Relaxed surfaces of PbPt2Te3 (P-3m1)

Miller indices refer to the conventional cell with roughly a = 8.1 Å, c = 5.5 Å. A slab's termination, or an adsorbate's site, needn't be the most stable one. Unless it was free, the lattice is the bulk crystal's, which may come from another functional.

A (0001) slab (4 Pb, 8 Pt and 12 Te atoms), relaxed in r2SCAN+rVV10:
24
Lattice="8.0122 0 0 -4.0061 6.9388 0 0 0 23.3524" pbc="T T F"
Pb 4.006 2.313 7.345
Te 0 2.347 7.535
Te -1.974 5.765 7.535
Te 1.974 5.765 7.535
Pt 0 0 8.906
Pt -1.977 3.485 8.916
Pt 1.977 3.485 8.916
Pt 0 6.908 8.916
Te 2.057 1.188 10.24
Te 5.955 1.188 10.24
Te 4.006 4.563 10.24
Pb 0 4.626 10.671
Pb 4.006 2.313 12.682
Te 0 2.375 13.112
Te -1.949 5.751 13.112
Te 1.949 5.751 13.112
Pt 0 0 14.446
Pt 4.006 0.03 14.436
Pt 2.029 3.454 14.436
Pt 5.983 3.454 14.436
Te 2.032 1.173 15.817
Te 5.98 1.173 15.817
Te 4.006 4.592 15.817
Pb 0 4.626 16.008
